Relaxed structures from a DFT study of interstitial H in amorphous In-Ga-Zn oxide (In:Ga:Zn = 3:1:1)

They can include metastable forms and reference structures, such as a clean host or a free molecule. Learned potentials proposed many of the starting structures, and made any amorphous part.

A periodic cell (Ga14HIn42O98Zn14, charge +1), relaxed in HSE06:
169
Lattice="12.9744 0 0 0 12.9744 0 0 0 12.9744" pbc="T T T"
Ga 11.961 4.272 0.019
O 8.97 6.64 0.059
O 1.55 0.773 0.312
In 1.133 6.896 0.328
In 3.313 1.929 0.524
O 4.608 0.366 0.594
O 8 1.607 0.618
O 10.081 4.24 0.574
O 11.883 2.452 0.656
O 5.122 3.203 0.666
In 10.438 11.729 0.812
O 0.286 5.089 1.022
O 12.325 10.674 1.109
In 0.982 12.03 1.22
In 9.908 2.207 1.283
O 5.974 7.489 1.254
Zn 4.997 5.098 1.39
In 6.365 9.639 1.418
O 2.515 10.729 1.36
O 11.52 7.347 1.607
Zn 4.04 7.633 1.609
Zn 8.939 5.404 1.673
In 6.925 2.908 1.827
O 6.905 4.995 1.942
O 1.203 7.919 2.139
O 10.256 0.289 2.242
O 9.575 10.437 2.246
O 3.406 5.759 2.329
O 6.807 11.583 2.256
In 5.287 12.879 2.419
O 2.783 2.238 2.483
In 12.481 9.04 2.488
Zn 12.241 5.742 2.599
O 4.394 9.235 2.675
O 8.82 3.042 2.878
Zn 6.911 6.845 2.97
O 8.916 6.688 3.1
Ga 3.058 10.444 3.143
O 5.886 1.709 3.179
O 0.473 12.799 3.151
In 2.457 4.048 3.299
O 7.131 8.943 3.271
In 8.621 11.998 3.299
Zn 1.996 6.809 3.386
O 3.592 12.27 3.463
Zn 11.596 0.486 3.67
In 9.222 8.851 3.677
O 11.182 4.787 3.9
O 0.873 5.261 3.872
O 1.29 10.08 3.867
In 2.1 0.904 3.963
O 11.351 8.681 4.165
Zn 5.423 8.897 4.386
O 4.197 3.961 4.597
O 8.497 0.507 4.744
Ga 5.194 2.403 4.698
O 5.838 6.91 4.678
In 9.167 2.503 4.845
O 1.434 2.763 4.845
Ga 0.341 11.415 4.848
O 11.289 1.989 4.92
In 9.751 5.927 4.872
O 8.973 10.63 4.914
O 11.576 11.956 4.911
In 12.573 3.828 5.088
O 2.929 7.151 5.058
O 3.829 10.125 5.122
O 3.83 1.334 5.325
Zn 4.225 12.325 5.416
O 8.945 7.766 5.548
In 4.405 5.725 5.637
H 2.131 6.877 5.589
O 1.63 12.512 5.61
O 8.601 4.394 5.744
O 6.628 2.498 5.832
In 2.079 9.149 5.828
O 6.052 11.953 5.907
Zn 7.434 10.569 6
In 11.855 8.222 6.112
O 0.823 7.491 6.331
O 0.304 10.17 6.336
In 7.19 7.249 6.414
O 6.258 9.096 6.377
In 10.278 11.342 6.417
In 2.773 2.808 6.531
O 11.092 6.309 6.486
In 7.411 0.533 6.574
Ga 7.116 4.011 6.779
O 2.683 4.982 6.858
O 5.983 5.522 7.023
In 11.421 1.457 7.066
O 9.268 1.843 7.081
O 12.381 3.325 7.09
In 4.809 10.293 7.215
O 10.891 9.58 7.45
O 8.411 11.713 7.394
Ga 2.004 12.663 7.408
O 3.785 12.142 7.48
O 3.168 9.136 7.598
O 1.722 1.456 7.676
Zn 1.21 6.162 7.673
O 4.421 3.312 7.82
O 11.468 12.465 7.813
O 8.086 6.634 8.214
In 10.132 6.215 8.292
O 6.425 0.793 8.43
In 12.727 10.413 8.358
O 7.23 3.581 8.567
Ga 3.424 4.75 8.644
O 1.359 11.646 8.811
O 12.785 5.711 8.884
O 2.84 6.619 8.996
Ga 5.577 2.425 9.077
In 9.174 2.545 9.108
Ga 2.48 8.463 9.113
O 5.795 10.696 9.092
O 11.342 1.855 9.239
In 12.313 3.734 9.173
O 0.669 8.694 9.28
Zn 10.039 9.33 9.258
In 4.78 12.608 9.343
O 1.902 3.835 9.401
O 10.225 4.457 9.376
In 6.633 5.662 9.37
In 7.722 11.854 9.377
Zn 2.252 1.9 9.511
O 4.063 1.467 9.746
O 10.714 7.615 9.662
O 8.992 0.426 9.918
O 4.692 4.929 10.001
O 11.469 10.732 10.037
In 11 12.84 10.019
O 8.446 10.012 10.066
In 12.615 7.092 10.373
O 0.986 0.817 10.511
O 5.859 7.434 10.559
O 3.528 8.898 10.571
Ga 1.764 12.147 10.581
In 5.781 9.465 10.803
O 6.114 2.675 10.902
O 3.535 11.816 10.889
O 6.457 12.608 10.973
In 3.806 6.761 11.132
O 9.12 2.745 11.182
Ga 1.69 4.222 11.207
O 7.561 5.363 11.151
O 12.931 3.527 11.389
In 9.46 4.787 11.51
O 1.726 6.01 11.462
In 7.65 1.29 11.592
Ga 4.985 3.843 11.776
O 11.368 5.854 11.886
Ga 8.803 9.979 11.905
In 12.257 10.113 11.893
O 1.183 10.957 11.875
O 3.089 3.327 11.97
O 12.898 8.148 12.137
O 11.658 12.688 12.075
In 12.902 1.425 12.184
Zn 5.033 12.168 12.208
O 10.4 9.137 12.347
O 7.304 9.081 12.449
In 2.952 9.886 12.437
O 8.962 11.694 12.419
O 4.994 5.604 12.47
In 6.935 6.869 12.45
O 5.029 10.252 12.673
Ga 10.675 7.368 12.945
O 3.038 7.834 12.964

A periodic cell (Ga14HIn42O98Zn14, charge -1), relaxed in r2SCAN:
169
Lattice="12.9744 0 0 0 12.9744 0 0 0 12.9744" pbc="T T T"
O 9.071 6.686 0.024
O 2.989 7.81 0.09
O 1.567 0.784 0.279
In 3.32 1.965 0.529
O 11.829 2.399 0.521
In 1.089 6.854 0.458
O 4.608 0.383 0.596
O 10.115 4.249 0.617
O 8.04 1.556 0.688
O 5.148 3.215 0.656
In 10.457 11.737 0.823
O 0.31 4.976 1.036
O 12.348 10.657 1.123
In 0.998 12.04 1.202
O 5.858 7.477 1.272
In 9.939 2.223 1.383
Zn 5.024 5.147 1.351
O 2.473 10.667 1.398
In 6.276 9.624 1.473
O 11.691 7.314 1.554
O 6.999 5.068 1.743
Zn 9.037 5.469 1.66
In 6.949 2.959 1.784
Zn 3.79 7.582 1.895
O 9.483 10.458 2.179
O 10.276 0.281 2.285
O 3.448 5.678 2.266
O 6.778 11.595 2.278
O 1.317 7.738 2.367
In 5.305 12.949 2.441
O 2.826 2.27 2.493
In 12.652 9.033 2.509
Zn 12.227 5.663 2.585
O 4.384 9.261 2.708
O 8.775 3.078 2.926
Zn 6.911 6.847 2.92
O 8.934 6.725 3.087
O 5.88 1.805 3.173
H 12.478 2.218 3.175
Ga 3.059 10.477 3.195
O 0.547 12.691 3.161
In 2.474 4.119 3.268
O 7.098 8.923 3.3
In 8.618 12.054 3.281
O 3.582 12.31 3.424
Zn 11.732 0.683 3.631
In 9.206 8.88 3.619
O 11.093 4.753 3.837
In 2.101 0.924 3.947
O 0.776 5.143 3.891
O 1.276 10.056 3.862
Zn 1.576 6.867 4.087
O 11.331 8.763 4.07
Zn 5.293 8.732 4.421
Ga 5.175 2.466 4.706
O 4.158 4.014 4.683
O 5.996 6.783 4.673
O 8.336 0.516 4.754
In 12.483 3.512 4.836
Ga 0.343 11.418 4.834
In 8.967 2.533 4.925
O 1.502 2.742 4.87
In 9.766 5.93 4.876
O 3.268 7.46 4.858
O 8.978 10.658 4.886
O 11.6 12.058 4.905
O 11.005 1.927 5.09
O 3.78 10.262 5.152
O 3.871 1.324 5.328
Zn 4.197 12.331 5.415
In 4.326 5.865 5.646
O 9.037 7.821 5.553
O 1.633 12.507 5.624
O 6.644 2.57 5.819
O 8.531 4.496 5.82
In 2.134 9.046 5.809
O 0.713 7.41 5.897
Zn 7.407 10.55 5.917
In 11.75 8.292 6.027
O 6.015 11.924 5.974
O 6.221 9.071 6.317
O 0.313 10.101 6.316
In 7.248 7.251 6.396
In 10.276 11.388 6.393
In 2.772 2.843 6.523
O 11.143 6.327 6.49
In 7.351 0.528 6.634
Ga 7.008 4.094 6.818
O 2.599 5.083 6.885
O 12.401 3.328 7.011
In 11.341 1.469 7.116
O 5.908 5.625 7.114
O 9.151 1.824 7.174
Zn 0.846 5.957 7.163
In 4.812 10.323 7.215
O 8.392 11.68 7.383
Ga 1.998 12.672 7.417
O 10.862 9.597 7.452
O 3.783 12.177 7.533
O 3.219 9.059 7.593
O 1.721 1.467 7.693
O 4.405 3.356 7.744
O 11.464 12.451 7.837
O 8.129 6.691 8.235
In 10.178 6.222 8.307
In 12.751 10.346 8.34
O 6.413 0.873 8.478
O 7.206 3.643 8.597
Ga 3.427 4.801 8.646
O 12.809 5.716 8.758
O 1.367 11.599 8.797
In 12.364 3.717 9.113
Ga 2.569 8.374 9.119
O 5.805 10.698 9.09
Ga 5.557 2.578 9.153
In 9.117 2.561 9.159
O 3.157 6.602 9.221
O 0.746 8.6 9.207
O 11.34 1.854 9.264
Zn 10.057 9.3 9.292
O 1.905 3.858 9.395
O 10.248 4.449 9.382
In 6.623 5.738 9.393
In 7.735 11.808 9.377
In 4.813 12.691 9.357
Zn 2.261 1.919 9.509
O 10.803 7.612 9.696
O 4.073 1.564 9.799
O 9.002 0.391 9.941
O 4.83 4.63 9.944
O 11.496 10.679 10.018
In 11.019 12.801 10
O 8.46 9.973 10.106
O 0.985 0.78 10.447
In 12.744 7.03 10.361
O 5.868 7.441 10.606
O 3.525 8.941 10.619
Ga 1.792 12.117 10.552
In 5.788 9.488 10.83
O 3.565 11.865 10.873
O 6.205 2.577 10.988
O 6.472 12.534 10.996
O 9.153 2.73 11.232
Ga 1.702 4.242 11.206
O 7.584 5.38 11.171
O 12.956 3.509 11.339
In 3.801 6.811 11.267
In 9.489 4.793 11.524
O 1.627 6.04 11.48
In 7.726 1.184 11.656
Ga 5.042 3.8 11.758
O 11.434 5.814 11.861
In 12.266 10.135 11.907
O 1.213 10.952 11.872
O 3.098 3.366 11.981
Ga 8.787 10.002 11.962
In 12.914 1.394 12.113
O 11.708 12.59 12.065
O 12.862 8.131 12.169
Zn 5.021 12.173 12.225
O 5.015 5.578 12.416
O 10.404 9.19 12.386
O 8.962 11.751 12.406
In 6.963 6.856 12.528
O 7.296 9.088 12.503
In 2.946 9.852 12.492
O 5.01 10.266 12.705
Ga 10.799 7.4 12.892
Ga 11.98 4.228 12.955

A periodic cell (Ga14HIn42O98Zn14, charge -1), relaxed in HSE06:
169
Lattice="12.9744 0 0 0 12.9744 0 0 0 12.9744" pbc="T T T"
O 9.035 6.7 0.046
O 2.98 7.807 0.101
O 1.538 0.786 0.312
In 1.072 6.867 0.447
In 3.304 1.959 0.54
O 11.806 2.406 0.496
O 4.569 0.366 0.604
O 5.145 3.195 0.645
O 10.097 4.251 0.599
O 8.043 1.588 0.651
In 10.456 11.728 0.839
O 0.275 5.005 1.012
O 12.349 10.662 1.121
In 0.998 12.041 1.231
Zn 5.032 5.125 1.336
O 5.88 7.48 1.253
In 9.934 2.219 1.368
O 2.465 10.671 1.404
O 11.657 7.332 1.545
In 6.274 9.626 1.463
Zn 9.003 5.465 1.656
In 6.944 2.941 1.784
O 6.981 5.035 1.794
Zn 3.826 7.562 1.882
O 9.51 10.461 2.219
O 10.272 0.28 2.277
O 3.47 5.666 2.276
O 6.776 11.598 2.276
O 1.251 7.725 2.364
In 5.295 12.937 2.43
O 2.812 2.272 2.496
In 12.613 9.029 2.509
Zn 12.23 5.667 2.583
O 4.383 9.259 2.696
O 8.777 3.043 2.914
Zn 6.917 6.851 2.924
O 8.935 6.72 3.097
O 5.87 1.789 3.16
H 12.498 2.237 3.195
Ga 3.058 10.468 3.198
O 0.562 12.699 3.177
In 2.496 4.115 3.281
O 7.103 8.935 3.278
In 8.612 12.038 3.294
O 3.595 12.298 3.434
Zn 11.72 0.656 3.646
In 9.197 8.877 3.642
O 11.116 4.781 3.872
O 0.797 5.119 3.877
O 1.282 10.051 3.866
In 2.11 0.927 3.959
Zn 1.556 6.861 4.082
O 11.325 8.75 4.086
Zn 5.311 8.764 4.417
Ga 5.183 2.456 4.699
O 4.177 4.009 4.676
O 5.973 6.818 4.668
O 8.329 0.509 4.752
In 12.49 3.488 4.817
Ga 0.369 11.41 4.85
In 8.968 2.519 4.909
O 1.521 2.737 4.888
In 9.759 5.93 4.886
O 3.24 7.434 4.869
O 8.98 10.66 4.906
O 11.624 12.032 4.921
O 10.993 1.916 5.09
O 3.796 10.236 5.154
O 3.88 1.321 5.323
Zn 4.203 12.32 5.422
O 8.995 7.805 5.546
In 4.329 5.859 5.626
O 1.654 12.506 5.63
O 6.645 2.56 5.812
O 8.533 4.474 5.793
In 2.152 9.028 5.815
O 0.709 7.406 5.911
In 11.768 8.288 6.032
Zn 7.422 10.561 5.966
O 6.019 11.925 5.999
O 6.231 9.082 6.341
O 0.356 10.095 6.329
In 7.218 7.254 6.392
In 10.289 11.388 6.399
In 2.791 2.835 6.528
O 11.099 6.362 6.513
In 7.36 0.527 6.635
Ga 7.015 4.086 6.803
O 2.624 5.078 6.89
O 12.388 3.315 7.001
In 11.317 1.483 7.115
O 5.91 5.61 7.075
O 9.143 1.832 7.176
Zn 0.883 5.963 7.186
In 4.816 10.316 7.229
O 10.9 9.611 7.438
O 8.408 11.697 7.4
Ga 2.011 12.673 7.421
O 3.788 12.155 7.543
O 3.227 9.056 7.603
O 1.761 1.465 7.699
O 4.411 3.351 7.745
O 11.438 12.48 7.835
O 8.089 6.685 8.225
In 10.126 6.239 8.309
In 12.786 10.325 8.342
O 6.422 0.871 8.471
O 7.208 3.648 8.582
Ga 3.435 4.795 8.649
O 12.852 5.7 8.782
O 1.353 11.621 8.8
Ga 5.566 2.578 9.141
In 9.12 2.571 9.143
In 12.335 3.728 9.095
Ga 2.58 8.364 9.126
O 5.811 10.696 9.108
O 3.166 6.599 9.236
O 0.759 8.582 9.195
O 11.332 1.867 9.26
Zn 10.099 9.325 9.289
In 4.825 12.695 9.346
O 1.931 3.857 9.407
O 10.242 4.465 9.36
In 6.609 5.731 9.391
In 7.74 11.818 9.389
Zn 2.279 1.923 9.52
O 10.812 7.615 9.659
O 4.095 1.56 9.789
O 4.839 4.633 9.935
O 9.006 0.394 9.954
O 11.54 10.689 10.01
In 11.017 12.805 9.989
O 8.508 10.008 10.094
In 12.729 7.034 10.353
O 1.021 0.79 10.483
O 5.847 7.45 10.609
O 3.511 8.935 10.638
Ga 1.797 12.115 10.556
In 5.74 9.489 10.835
O 3.573 11.873 10.847
O 6.204 2.6 10.975
O 6.479 12.558 10.996
O 7.611 5.439 11.143
O 9.127 2.757 11.196
Ga 1.693 4.241 11.205
O 12.947 3.514 11.333
In 3.789 6.805 11.28
In 9.478 4.794 11.517
O 1.638 6.032 11.495
In 7.713 1.22 11.631
Ga 5.019 3.789 11.755
O 11.396 5.829 11.852
Ga 8.794 9.999 11.947
In 12.273 10.135 11.907
O 1.223 10.94 11.866
O 3.083 3.352 11.989
O 11.703 12.603 12.042
In 12.912 1.39 12.119
O 12.885 8.138 12.143
Zn 5.011 12.185 12.209
O 5.016 5.57 12.402
O 10.411 9.177 12.36
O 8.976 11.725 12.438
In 6.957 6.888 12.497
O 7.281 9.111 12.473
In 2.935 9.842 12.514
O 4.992 10.271 12.704
Ga 11.962 4.233 12.939
Ga 10.76 7.395 12.9

A periodic cell (Ga14HIn42O98Zn14, charge -1), relaxed in r2SCAN:
169
Lattice="12.9744 0 0 0 12.9744 0 0 0 12.9744" pbc="T T T"
O 9.071 6.712 0.035
O 2.974 7.793 0.099
O 1.557 0.722 0.263
O 4.571 0.447 0.536
In 3.257 2.011 0.458
O 11.878 2.37 0.54
In 1.064 6.845 0.454
O 10.123 4.236 0.604
O 8.029 1.557 0.695
O 5.184 3.222 0.682
In 10.398 11.717 0.855
O 0.304 4.96 1.049
O 12.322 10.6 1.219
In 0.887 12.049 1.241
In 9.938 2.199 1.314
Zn 5.043 5.147 1.344
O 5.859 7.497 1.271
O 2.429 10.721 1.415
In 6.255 9.646 1.47
Zn 9.029 5.475 1.631
O 11.676 7.295 1.566
In 6.962 2.955 1.824
O 7.01 5.067 1.794
Zn 3.804 7.58 1.894
O 9.406 10.459 2.192
O 10.222 0.286 2.307
O 3.467 5.685 2.263
O 6.692 11.614 2.297
In 5.228 0.017 2.38
O 1.32 7.729 2.371
O 2.759 2.271 2.451
In 12.644 8.998 2.542
Zn 12.209 5.661 2.574
O 4.359 9.278 2.7
O 8.828 3.067 2.908
Zn 6.91 6.853 2.914
O 8.943 6.729 3.075
O 5.879 1.784 3.201
In 2.499 4.124 3.247
Ga 3.039 10.497 3.193
O 0.438 12.84 3.167
O 7.078 8.932 3.301
In 8.526 12.045 3.286
O 3.545 12.336 3.433
In 9.191 8.882 3.63
Zn 11.571 0.434 3.705
O 11.119 4.734 3.863
O 0.795 5.159 3.878
O 1.264 10.089 3.868
In 2.079 0.938 3.956
Zn 1.611 6.874 4.086
O 11.317 8.703 4.088
Zn 5.284 8.73 4.41
Ga 5.169 2.466 4.73
O 4.161 4.016 4.654
O 6.004 6.786 4.673
O 8.468 0.526 4.76
O 11.267 1.962 4.92
In 9.116 2.535 4.886
O 1.446 2.754 4.875
In 9.749 5.941 4.856
O 3.299 7.46 4.86
O 8.95 10.653 4.887
Ga 0.343 11.373 4.911
O 11.568 11.875 4.907
In 12.547 3.763 5.039
O 3.766 10.284 5.158
O 3.825 1.348 5.331
Zn 4.231 12.357 5.391
In 4.352 5.846 5.648
O 9.031 7.822 5.555
O 1.554 12.562 5.65
O 6.649 2.554 5.818
O 8.576 4.461 5.786
In 2.162 9.025 5.826
O 0.741 7.384 5.91
Zn 7.382 10.559 5.917
O 6.05 11.98 5.904
In 11.77 8.257 6.037
O 6.2 9.085 6.31
O 0.335 10.047 6.335
In 7.244 7.274 6.4
In 10.248 11.324 6.43
O 11.139 6.285 6.464
In 7.399 0.553 6.595
In 2.744 2.829 6.569
Ga 7.053 4.079 6.793
O 2.62 5.095 6.879
In 11.429 1.452 7.056
O 9.266 1.844 7.073
O 12.444 3.329 7.064
O 5.96 5.615 7.101
In 4.8 10.336 7.216
Zn 0.946 6.027 7.273
O 8.38 11.677 7.376
Ga 2.016 12.659 7.427
O 10.872 9.548 7.472
O 3.818 12.213 7.476
O 3.262 9.01 7.595
O 4.441 3.391 7.684
O 1.754 1.445 7.816
O 11.504 12.438 7.761
O 8.152 6.726 8.228
In 10.197 6.241 8.306
In 12.762 10.29 8.359
O 6.518 0.863 8.476
O 7.274 3.627 8.573
Ga 3.482 4.793 8.648
O 1.47 11.454 8.717
O 12.784 5.734 8.756
In 9.169 2.516 9.136
Ga 2.6 8.368 9.137
O 5.782 10.728 9.08
O 11.312 1.897 9.175
Ga 5.626 2.637 9.156
In 12.333 3.745 9.155
O 3.204 6.592 9.239
O 0.77 8.535 9.183
Zn 10.051 9.303 9.344
In 4.826 12.741 9.318
O 1.948 3.902 9.377
O 10.232 4.465 9.376
In 6.66 5.767 9.381
In 7.742 11.854 9.367
Zn 2.268 1.915 9.629
O 4.139 1.633 9.7
O 10.802 7.613 9.717
O 9.107 0.354 9.945
O 4.915 4.595 9.919
O 11.5 10.654 10.017
In 11.175 12.806 9.963
O 8.445 10.009 10.113
O 0.291 0.279 10.305
In 12.742 7.025 10.391
Ga 1.672 12.036 10.498
O 5.876 7.465 10.583
O 3.527 8.951 10.642
In 5.762 9.515 10.82
O 3.468 12.018 10.802
O 6.257 2.577 11.008
O 6.444 12.547 10.977
H 1.856 1.867 11.168
O 9.19 2.702 11.227
Ga 1.714 4.215 11.196
O 7.614 5.405 11.159
O 12.918 3.54 11.326
In 3.808 6.803 11.291
In 9.501 4.777 11.504
O 1.591 6.042 11.468
In 7.766 1.138 11.664
Ga 5.128 3.826 11.787
O 1.211 10.843 11.838
O 11.421 5.815 11.868
Ga 8.737 10.067 11.97
In 12.218 10.183 11.965
In 12.948 1.359 12.066
O 3.175 3.625 12.118
O 12.779 8.133 12.205
Zn 4.929 12.216 12.161
O 11.692 12.471 12.301
O 5.104 5.619 12.411
O 10.349 9.242 12.417
In 6.981 6.899 12.505
O 7.255 9.122 12.498
In 2.918 9.839 12.542
O 8.829 11.802 12.484
O 4.965 10.319 12.688
Ga 11.984 4.216 12.948
Ga 10.802 7.431 12.885

A periodic cell (Ga14HIn42O98Zn14, charge -1), relaxed in HSE06:
169
Lattice="12.9744 0 0 0 12.9744 0 0 0 12.9744" pbc="T T T"
O 9.059 6.736 0.045
O 2.922 7.878 0.089
O 1.562 0.807 0.211
In 1.039 6.89 0.448
O 4.61 0.436 0.549
In 3.276 1.972 0.483
O 11.836 2.434 0.641
O 10.086 4.248 0.59
O 8.028 1.613 0.651
O 5.144 3.23 0.651
O 0.31 4.984 1.015
In 10.455 11.617 1.021
O 5.859 7.495 1.234
In 0.77 12.084 1.165
Zn 5.049 5.173 1.304
O 12.329 10.411 1.292
O 2.374 10.81 1.332
In 9.906 2.195 1.361
In 6.239 9.64 1.464
Zn 9.002 5.497 1.633
O 11.667 7.255 1.55
In 6.929 2.961 1.785
O 6.987 5.058 1.802
Zn 3.762 7.596 1.863
O 3.487 5.686 2.267
O 9.357 10.413 2.264
O 6.694 11.611 2.293
O 10.157 0.27 2.366
O 1.291 7.687 2.397
In 5.23 12.973 2.392
O 2.789 2.262 2.461
Zn 12.229 5.64 2.562
In 12.605 8.906 2.612
O 4.312 9.294 2.673
O 8.784 3.067 2.902
Zn 6.885 6.859 2.924
O 8.919 6.73 3.104
Ga 2.983 10.514 3.07
O 0.451 12.842 3.134
O 5.873 1.786 3.166
In 2.523 4.116 3.218
O 7.032 8.934 3.299
In 8.489 12.027 3.328
O 3.559 12.298 3.432
Zn 11.582 0.402 3.7
In 9.142 8.861 3.691
In 2.089 0.912 3.931
O 11.137 4.78 3.89
O 0.825 5.122 3.859
O 1.315 10.063 3.901
Zn 1.597 6.849 4.115
O 11.288 8.622 4.154
Zn 5.26 8.795 4.421
Ga 5.175 2.445 4.706
O 4.142 3.99 4.671
O 5.957 6.823 4.673
O 8.439 0.528 4.77
O 1.447 2.723 4.837
O 11.24 1.977 4.866
In 9.065 2.539 4.863
In 9.762 5.965 4.881
O 3.272 7.436 4.881
O 8.932 10.646 4.923
Ga 0.379 11.35 4.924
O 11.597 11.799 4.856
In 12.566 3.741 4.983
O 3.855 10.243 5.212
O 3.842 1.319 5.296
Zn 4.239 12.311 5.397
In 4.343 5.838 5.627
O 8.968 7.801 5.582
O 1.588 12.548 5.628
O 6.639 2.558 5.803
O 8.561 4.476 5.756
In 2.201 9.031 5.815
O 0.746 7.39 5.936
O 6.066 11.99 5.936
Zn 7.398 10.567 6.021
In 11.809 8.273 6.1
In 7.185 7.262 6.4
O 6.225 9.09 6.387
O 0.404 10.065 6.386
In 10.274 11.323 6.4
In 2.776 2.843 6.491
O 11.098 6.347 6.528
In 7.4 0.554 6.606
Ga 7.049 4.084 6.769
O 2.636 5.076 6.888
In 11.377 1.556 6.971
O 9.227 1.902 7.033
O 12.432 3.401 7.009
O 5.929 5.587 7.066
In 4.796 10.317 7.249
Zn 0.962 6.014 7.276
O 8.43 11.705 7.399
Ga 2.023 12.696 7.408
O 10.947 9.612 7.49
O 3.807 12.187 7.509
O 3.238 9.025 7.619
O 11.476 12.546 7.631
O 1.785 1.491 7.734
O 4.416 3.339 7.704
O 8.068 6.716 8.235
In 10.095 6.287 8.316
In 12.853 10.297 8.422
O 6.52 0.834 8.479
O 7.272 3.631 8.545
Ga 3.48 4.762 8.649
O 12.89 5.709 8.82
O 1.371 11.677 8.789
O 11.261 1.984 9.056
Ga 5.662 2.61 9.136
In 9.157 2.585 9.092
In 12.31 3.769 9.127
Ga 2.613 8.331 9.142
O 5.807 10.722 9.104
O 0.789 8.535 9.198
O 3.206 6.561 9.26
In 4.822 12.691 9.345
O 1.965 3.843 9.417
O 10.225 4.522 9.367
In 6.623 5.762 9.41
Zn 10.114 9.367 9.368
In 7.745 11.87 9.374
Zn 2.403 1.934 9.519
O 10.814 7.636 9.67
In 11.1 12.854 9.716
O 4.237 1.596 9.752
O 9.096 0.4 9.899
O 4.922 4.576 9.891
O 11.526 10.725 10.034
O 8.492 10.058 10.117
In 12.719 7.041 10.382
O 12.936 0.3 10.475
O 5.88 7.481 10.622
O 3.54 8.924 10.634
Ga 1.673 12.3 10.562
H 2.086 0.973 10.802
In 5.757 9.525 10.845
O 3.526 11.859 10.826
O 6.296 2.632 10.993
O 6.521 12.559 11.016
O 9.21 2.729 11.173
Ga 1.691 4.243 11.208
O 7.627 5.453 11.158
In 3.781 6.843 11.322
O 12.946 3.479 11.353
In 9.487 4.783 11.511
O 1.618 6.041 11.503
In 7.771 1.214 11.626
Ga 5.068 3.796 11.751
O 1.195 10.92 11.751
O 11.407 5.808 11.854
O 3.125 3.414 11.976
Ga 8.79 10.097 11.968
In 12.245 10.208 12.004
In 12.816 1.358 12.197
O 12.788 8.134 12.172
Zn 4.969 12.214 12.162
O 5.035 5.591 12.368
O 10.385 9.218 12.375
In 2.904 9.942 12.449
In 6.991 6.941 12.487
O 7.287 9.176 12.496
O 9.088 11.8 12.474
O 4.972 10.301 12.706
Ga 10.794 7.432 12.885
O 12.005 12.448 12.875
Ga 11.963 4.24 12.957
